Relaxed crystal structures

Li3HSe (Pm-3m), relaxed in r2SCAN+rVV10:
{"group": "Pm-3m", "cell": {"a": 3.921}, "sites": [["Li", "3c", 0, 0.5, 0.5], ["H", "1b", 0.5, 0.5, 0.5], ["Se", "1a", 0, 0, 0]]}

Li3SeF (Pm-3m), relaxed in r2SCAN+rVV10:
{"group": "Pm-3m", "cell": {"a": 3.946}, "sites": [["Li", "3c", 0, 0.5, 0.5], ["F", "1b", 0.5, 0.5, 0.5], ["Se", "1a", 0, 0, 0]]}

Li3HSe (P63/mmc), relaxed in r2SCAN+rVV10:
{"group": "P6_3/mmc", "cell": {"a": 5.551, "c": 13.594}, "sites": [["Se", "2b", 0, 0, 0.25], ["Se", "4f", "1/3", "2/3", 0.0869], ["H", "2a", 0, 0, 0], ["H", "4f", "1/3", "2/3", 0.8401], ["Li", "6h", 0.5032, 0.0064, 0.25], ["Li", "12k", 0.8332, 0.6664, 0.083]]}

Na3SeF (Pm-3m), relaxed in r2SCAN+rVV10:
{"group": "Pm-3m", "cell": {"a": 4.455}, "sites": [["Na", "3c", 0, 0.5, 0.5], ["Se", "1a", 0, 0, 0], ["F", "1b", 0.5, 0.5, 0.5]]}

K3SeF (Pnma), relaxed in r2SCAN+rVV10:
{"group": "Pnma", "cell": {"a": 7.132, "b": 10.131, "c": 7.185}, "sites": [["F", "4b", 0, 0, 0.5], ["Se", "4c", 0.0085, 0.25, 0.9994], ["K", "4c", 0.5004, 0.25, 0.0298], ["K", "8d", 0.2679, 0.0152, 0.7323]]}

Li3SeCl (R3m), relaxed in r2SCAN+rVV10:
{"group": "R3m", "cell": {"a": 4.116, "c": 19.663}, "sites": [["Se", "3a", 0, 0, 0], ["Cl", "3a", 0, 0, 0.4943], ["Li", "3a", 0, 0, 0.1311], ["Li", "3a", 0, 0, 0.37], ["Li", "3a", 0, 0, 0.6174]]}

Li3HSe (P63/mmc), relaxed in r2SCAN+rVV10:
{"group": "P6_3/mmc", "cell": {"a": 5.527, "c": 4.598}, "sites": [["H", "2a", 0, 0, 0], ["Se", "2d", "1/3", "2/3", 0.75], ["Li", "6h", 0.161, 0.322, 0.25]]}
